Relaxed structures: CdHg4SeTe4

Biaxial strain was applied to CdHg4SeTe4 in the (001) plane. Positive strain is tensile. Indices refer to the conventional cell of the ordered crystal (Imm2). The atoms and the rest of the lattice relaxed, so that the only stress is the imposed one.

CdHg4SeTe4 (Imm2), -1% biaxial strain in the (001) plane, relaxed in r2SCAN:
{"group": "Imm2", "cell": {"a": 4.547, "b": 22.713, "c": 6.566}, "sites": [["Cd", "2a", 0, 0, 0.9963], ["Hg", "4d", 0, 0.2016, 0.037], ["Hg", "4d", 0, 0.4054, 0.0278], ["Se", "2b", 0, 0.5, 0.278], ["Te", "4d", 0, 0.0966, 0.2724], ["Te", "4d", 0, 0.3034, 0.2792]]}

CdHg4SeTe4 (Imm2), -1% biaxial strain in the (001) plane, relaxed in PBEsol:
{"group": "Imm2", "cell": {"a": 4.506, "b": 22.492, "c": 6.505}, "sites": [["Cd", "2a", 0, 0, 0.9973], ["Hg", "4d", 0, 0.201, 0.0357], ["Hg", "4d", 0, 0.4053, 0.0288], ["Se", "2b", 0, 0.5, 0.278], ["Te", "4d", 0, 0.0966, 0.2729], ["Te", "4d", 0, 0.3031, 0.2785]]}

CdHg4SeTe4 (Imm2), -1% biaxial strain in the (001) plane, relaxed in r2SCANh:
{"group": "Imm2", "cell": {"a": 4.535, "b": 22.634, "c": 6.539}, "sites": [["Cd", "2a", 0, 0, 0.9968], ["Hg", "4d", 0, 0.2016, 0.0362], ["Hg", "4d", 0, 0.4053, 0.0277], ["Se", "2b", 0, 0.5, 0.2776], ["Te", "4d", 0, 0.0968, 0.273], ["Te", "4d", 0, 0.3033, 0.2794]]}

CdHg4SeTe4 (Imm2), -1% biaxial strain in the (001) plane, relaxed in HSE06:
{"group": "Imm2", "cell": {"a": 4.545, "b": 22.68, "c": 6.554}, "sites": [["Cd", "2a", 0, 0, 0.9982], ["Hg", "4d", 0, 0.2011, 0.0348], ["Hg", "4d", 0, 0.4051, 0.0286], ["Se", "2b", 0, 0.5, 0.2769], ["Te", "4d", 0, 0.097, 0.2737], ["Te", "4d", 0, 0.3029, 0.2788]]}

CdHg4SeTe4 (Imm2), -2% biaxial strain in the (001) plane, relaxed in r2SCAN:
{"group": "Imm2", "cell": {"a": 4.501, "b": 22.484, "c": 6.655}, "sites": [["Cd", "2a", 0, 0, 0.0041], ["Hg", "4d", 0, 0.2017, 0.9624], ["Hg", "4d", 0, 0.4053, 0.9724], ["Se", "2b", 0, 0.5, 0.7226], ["Te", "4d", 0, 0.0965, 0.7278], ["Te", "4d", 0, 0.3035, 0.7205]]}

CdHg4SeTe4 (Imm2), -2% biaxial strain in the (001) plane, relaxed in PBEsol:
{"group": "Imm2", "cell": {"a": 4.461, "b": 22.265, "c": 6.594}, "sites": [["Cd", "2a", 0, 0, 0.9967], ["Hg", "4d", 0, 0.2011, 0.0363], ["Hg", "4d", 0, 0.4052, 0.0286], ["Se", "2b", 0, 0.5, 0.2773], ["Te", "4d", 0, 0.0964, 0.2727], ["Te", "4d", 0, 0.3032, 0.2789]]}

CdHg4SeTe4 (Imm2), -2% biaxial strain in the (001) plane, relaxed in r2SCANh:
{"group": "Imm2", "cell": {"a": 4.489, "b": 22.405, "c": 6.634}, "sites": [["Cd", "2a", 0, 0, 0.9961], ["Hg", "4d", 0, 0.2016, 0.0371], ["Hg", "4d", 0, 0.4052, 0.0277], ["Se", "2b", 0, 0.5, 0.2768], ["Te", "4d", 0, 0.0966, 0.2727], ["Te", "4d", 0, 0.3034, 0.2796]]}

CdHg4SeTe4 (Imm2), -2% biaxial strain in the (001) plane, relaxed in HSE06:
{"group": "Imm2", "cell": {"a": 4.499, "b": 22.451, "c": 6.639}, "sites": [["Cd", "2a", 0, 0, 0.0024], ["Hg", "4d", 0, 0.2011, 0.9645], ["Hg", "4d", 0, 0.405, 0.9715], ["Se", "2b", 0, 0.5, 0.7237], ["Te", "4d", 0, 0.0968, 0.7264], ["Te", "4d", 0, 0.303, 0.7209]]}

CdHg4SeTe4 (Imm2), -3% biaxial strain in the (001) plane, relaxed in r2SCAN:
{"group": "Imm2", "cell": {"a": 4.456, "b": 22.254, "c": 6.743}, "sites": [["Cd", "2a", 0, 0, 0.9956], ["Hg", "4d", 0, 0.2018, 0.038], ["Hg", "4d", 0, 0.4052, 0.0275], ["Se", "2b", 0, 0.5, 0.2768], ["Te", "4d", 0, 0.0963, 0.272], ["Te", "4d", 0, 0.3036, 0.2798]]}

CdHg4SeTe4 (Imm2), -3% biaxial strain in the (001) plane, relaxed in PBEsol:
{"group": "Imm2", "cell": {"a": 4.415, "b": 22.038, "c": 6.681}, "sites": [["Cd", "2a", 0, 0, 0.0039], ["Hg", "4d", 0, 0.2011, 0.9631], ["Hg", "4d", 0, 0.405, 0.9716], ["Se", "2b", 0, 0.5, 0.7233], ["Te", "4d", 0, 0.0962, 0.7274], ["Te", "4d", 0, 0.3033, 0.7207]]}

CdHg4SeTe4 (Imm2), -3% biaxial strain in the (001) plane, relaxed in r2SCAN+rVV10:
{"group": "Imm2", "cell": {"a": 4.427, "b": 22.099, "c": 6.706}, "sites": [["Cd", "2a", 0, 0, 0.995], ["Hg", "4d", 0, 0.2024, 0.039], ["Hg", "4d", 0, 0.4054, 0.0266], ["Se", "2b", 0, 0.5, 0.2768], ["Te", "4d", 0, 0.0964, 0.2715], ["Te", "4d", 0, 0.3041, 0.2806]]}

CdHg4SeTe4 (Imm2), -3% biaxial strain in the (001) plane, relaxed in r2SCANh:
{"group": "Imm2", "cell": {"a": 4.443, "b": 22.176, "c": 6.721}, "sites": [["Cd", "2a", 0, 0, 0.9958], ["Hg", "4d", 0, 0.2017, 0.0375], ["Hg", "4d", 0, 0.4051, 0.0275], ["Se", "2b", 0, 0.5, 0.2763], ["Te", "4d", 0, 0.0965, 0.2726], ["Te", "4d", 0, 0.3035, 0.2799]]}

CdHg4SeTe4 (Imm2), -3% biaxial strain in the (001) plane, relaxed in HSE06:
{"group": "Imm2", "cell": {"a": 4.453, "b": 22.222, "c": 6.723}, "sites": [["Cd", "2a", 0, 0, 0.997], ["Hg", "4d", 0, 0.2011, 0.0361], ["Hg", "4d", 0, 0.4048, 0.0283], ["Se", "2b", 0, 0.5, 0.2757], ["Te", "4d", 0, 0.0966, 0.2734], ["Te", "4d", 0, 0.3031, 0.2794]]}

CdHg4SeTe4 (Imm2), -3% biaxial strain in the (001) plane, other dimensions held, relaxed in r2SCAN:
{"group": "Imm2", "cell": {"a": 4.456, "b": 22.254, "c": 6.476}, "sites": [["Cd", "2a", 0, 0, 0.9946], ["Hg", "4d", 0, 0.203, 0.0399], ["Hg", "4d", 0, 0.406, 0.0257], ["Se", "2b", 0, 0.5, 0.2781], ["Te", "4d", 0, 0.0967, 0.2705], ["Te", "4d", 0, 0.3046, 0.2811]]}

CdHg4SeTe4 (Imm2), -3% biaxial strain in the (001) plane, other dimensions held, relaxed in PBEsol:
{"group": "Imm2", "cell": {"a": 4.415, "b": 22.038, "c": 6.415}, "sites": [["Cd", "2a", 0, 0, 0.0049], ["Hg", "4d", 0, 0.2022, 0.9614], ["Hg", "4d", 0, 0.4058, 0.973], ["Se", "2b", 0, 0.5, 0.7218], ["Te", "4d", 0, 0.0964, 0.7289], ["Te", "4d", 0, 0.3042, 0.7198]]}

CdHg4SeTe4 (Imm2), -3% biaxial strain in the (001) plane, other dimensions held, relaxed in r2SCANh:
{"group": "Imm2", "cell": {"a": 4.443, "b": 22.176, "c": 6.45}, "sites": [["Cd", "2a", 0, 0, 0.0052], ["Hg", "4d", 0, 0.2027, 0.9609], ["Hg", "4d", 0, 0.4057, 0.974], ["Se", "2b", 0, 0.5, 0.7225], ["Te", "4d", 0, 0.0967, 0.7287], ["Te", "4d", 0, 0.3043, 0.719]]}

CdHg4SeTe4 (Imm2), -3% biaxial strain in the (001) plane, other dimensions held, relaxed in HSE06:
{"group": "Imm2", "cell": {"a": 4.453, "b": 22.222, "c": 6.469}, "sites": [["Cd", "2a", 0, 0, 0.9959], ["Hg", "4d", 0, 0.2018, 0.0373], ["Hg", "4d", 0, 0.4053, 0.0275], ["Se", "2b", 0, 0.5, 0.2769], ["Te", "4d", 0, 0.0966, 0.2725], ["Te", "4d", 0, 0.3036, 0.2799]]}
